Relaxed point defects in BiCuOS (P4/nmm)

Each is one defect in a periodic cell, named by the atoms that it adds and removes. Nearby atoms may have rearranged, and its site needn't be the most stable one. Unless it was free, the lattice is the bulk crystal's, which may come from another functional.

One interstitial H atom (Bi16Cu16HO16S16, charge +1), loosely relaxed in r2SCAN:
65
Lattice="-7.7169 -7.7169 0 7.7169 -7.7169 0 0 -7.7169 8.6236" pbc="T T T"
O -4.824 -7.064 0.367
H -4.818 -7.776 1.054
Bi -2.87 -10.57 1.23
Bi 0.981 -10.59 1.248
Bi 4.803 -10.59 1.244
Bi 0.939 -2.86 1.232
Bi 0.765 -14.367 1.332
Bi 1.016 -6.725 1.257
Bi 4.769 -6.724 1.251
Bi -2.683 -6.648 1.343
S -0.962 -16.428 2.892
S -4.803 -12.577 2.859
S -0.946 -12.542 2.899
S 2.922 -12.539 2.877
S -4.792 -8.723 2.918
S -0.93 -8.691 2.916
S 2.909 -8.696 2.855
S -0.938 -4.847 2.909
Cu 0.977 -16.381 4.261
Cu -1.019 -14.472 4.317
Cu 2.862 -14.451 4.285
Cu -6.68 -12.575 4.313
Cu -2.883 -12.569 4.285
Cu 1.002 -12.531 4.3
Cu 4.856 -12.53 4.308
Cu -4.856 -10.638 4.266
Cu -0.998 -10.603 4.331
Cu 2.865 -10.631 4.286
Cu 6.713 -10.598 4.33
Cu -2.85 -8.666 4.299
Cu 1.026 -8.66 4.299
Cu 4.829 -8.676 4.27
Cu 2.879 -6.76 4.305
Cu -0.951 -6.748 4.379
S 0.977 -18.365 5.718
S -2.92 -14.498 5.743
S 0.953 -14.477 5.71
S 4.798 -14.472 5.721
S -2.946 -10.672 5.725
S 0.953 -10.606 5.726
S 4.802 -10.598 5.731
S 0.983 -6.772 5.758
Bi -4.831 -12.387 7.233
Bi -0.98 -20.245 7.331
Bi -4.835 -16.434 7.296
Bi -0.973 -16.381 7.348
Bi 2.884 -16.332 7.306
Bi -0.971 -12.535 7.325
Bi 2.885 -12.496 7.31
Bi -0.975 -8.669 7.354
O 1 -20.29 8.598
O -4.827 -18.289 8.612
O -0.929 -18.344 8.609
O 2.889 -18.304 8.57
O -2.833 -16.401 8.598
O 0.982 -16.384 8.606
O 4.799 -16.386 8.605
O -0.91 -14.444 8.614
O 2.89 -14.443 8.593
O 6.697 -14.442 8.613
O -2.931 -12.579 8.596
O 0.976 -12.515 8.59
O 4.803 -12.512 8.589
O -1.004 -10.632 8.608
O 0.895 -8.685 8.599

One interstitial H atom (Bi16Cu16HO16S16, charge -1), loosely relaxed in r2SCAN:
65
Lattice="-7.7169 -7.7169 0 7.7169 -7.7169 0 0 -7.7169 8.6236" pbc="T T T"
O -4.835 -6.767 0.006
O 6.737 -6.771 0.022
O -0.928 -6.741 0.004
O 2.937 -6.738 0.047
O 0.98 -4.792 0.03
O 0.948 -0.974 0.004
O -2.825 -12.523 0.068
O -4.812 -10.546 0.07
Bi 0.992 -10.608 1.235
Bi -2.882 -6.733 1.227
Bi 0.972 -14.469 1.325
Bi -2.854 -10.582 1.275
Bi 4.849 -10.604 1.273
Bi 0.973 -6.752 1.288
Bi 4.841 -6.767 1.301
Bi 0.963 -2.884 1.292
S 6.47 -8.977 2.617
S 2.877 -12.575 2.911
S -4.798 -12.531 2.908
S -0.925 -12.458 2.886
S -4.75 -8.656 2.9
S -0.93 -8.654 2.883
S 2.881 -8.705 2.867
S -0.966 -4.843 2.874
H 0.399 -15.021 3.553
Cu -0.974 -18.288 4.324
Cu -2.818 -16.376 4.304
Cu 0.994 -16.347 4.308
Cu -0.915 -14.461 4.328
Cu -6.731 -12.513 4.293
Cu -2.842 -12.509 4.279
Cu 0.985 -12.509 4.337
Cu 4.846 -12.513 4.293
Cu -4.838 -10.588 4.307
Cu -0.966 -10.571 4.332
Cu 2.876 -10.607 4.321
Cu -2.836 -8.659 4.318
Cu 1.003 -8.67 4.312
Cu 2.885 -6.771 4.315
Cu -0.993 -6.735 4.307
Cu 2.91 -14.472 4.372
S -2.816 -14.474 5.635
S 0.928 -18.228 5.653
S -2.899 -10.592 5.723
S 4.809 -10.599 5.726
S 0.957 -6.727 5.705
S 4.857 -14.437 5.769
S 0.969 -10.566 5.758
S 1.168 -14.261 5.995
Bi -0.938 -16.381 7.325
Bi 2.898 -16.379 7.338
Bi -0.943 -12.542 7.336
Bi -1.001 -20.274 7.385
Bi -4.837 -16.433 7.382
Bi -4.839 -12.552 7.35
Bi 2.875 -12.565 7.372
Bi -0.975 -8.691 7.36
O 2.805 -18.339 8.516
O -2.899 -12.628 8.505
O 0.952 -20.269 8.609
O -0.939 -18.289 8.601
O -2.862 -16.37 8.578
O 0.983 -16.365 8.61
O 4.801 -16.414 8.597
O -0.968 -10.64 8.606

One interstitial H atom (Bi16Cu16HO16S16, atomic moments summing to 0.8 μB), loosely relaxed in r2SCAN:
65
Lattice="-7.7169 -7.7169 0 7.7169 -7.7169 0 0 -7.7169 8.6236" pbc="T T T"
O -2.867 -12.53 0.017
O -4.813 -10.59 0.024
O 0.976 -8.672 0
O 6.75 -6.752 0.002
O -0.948 -6.749 0.015
O 2.918 -6.747 0.036
O 0.976 -4.812 0.018
Bi 0.992 -14.449 1.248
Bi -2.867 -10.596 1.274
Bi 0.989 -10.601 1.258
Bi 4.856 -10.599 1.281
Bi 0.974 -6.751 1.289
Bi 4.837 -6.762 1.279
Bi -2.874 -6.738 1.256
Bi 0.969 -2.891 1.273
S -1.164 -16.639 2.732
S 2.891 -12.562 2.904
S -4.803 -12.537 2.897
S -0.936 -12.501 2.902
S -4.788 -8.667 2.901
S -0.947 -8.677 2.887
S 2.891 -8.689 2.876
S -0.958 -4.846 2.88
H 0.436 -14.957 3.546
Cu -0.989 -18.33 4.349
Cu -2.831 -16.378 4.319
Cu 0.952 -16.293 4.26
Cu -0.885 -14.447 4.297
Cu -6.722 -12.517 4.303
Cu -2.854 -12.504 4.28
Cu 1.023 -12.495 4.349
Cu 4.855 -12.522 4.296
Cu -4.827 -10.589 4.304
Cu -0.982 -10.58 4.326
Cu 2.88 -10.586 4.317
Cu -2.855 -8.663 4.304
Cu 0.998 -8.665 4.305
Cu 2.879 -6.757 4.324
Cu -0.992 -6.748 4.315
Cu 2.904 -14.446 4.371
S 0.947 -18.23 5.656
S -2.826 -14.472 5.656
S -2.904 -10.6 5.733
S 4.792 -10.618 5.741
S 0.953 -6.732 5.716
S 4.831 -14.455 5.757
S 0.959 -10.585 5.75
S 1.038 -14.389 5.916
Bi -4.829 -16.421 7.347
Bi -4.812 -12.53 7.328
Bi -0.968 -8.685 7.344
Bi -0.986 -20.265 7.353
Bi -0.951 -16.392 7.369
Bi 2.904 -16.382 7.36
Bi -0.942 -12.538 7.356
Bi 2.898 -12.543 7.374
O 0.972 -20.251 8.59
O -0.951 -18.32 8.62
O 2.865 -18.335 8.583
O -2.886 -16.388 8.602
O 4.823 -16.405 8.609
O -4.815 -14.466 8.606
O -2.893 -12.576 8.566
O -0.96 -10.62 8.618
O 0.967 -8.683 8.609
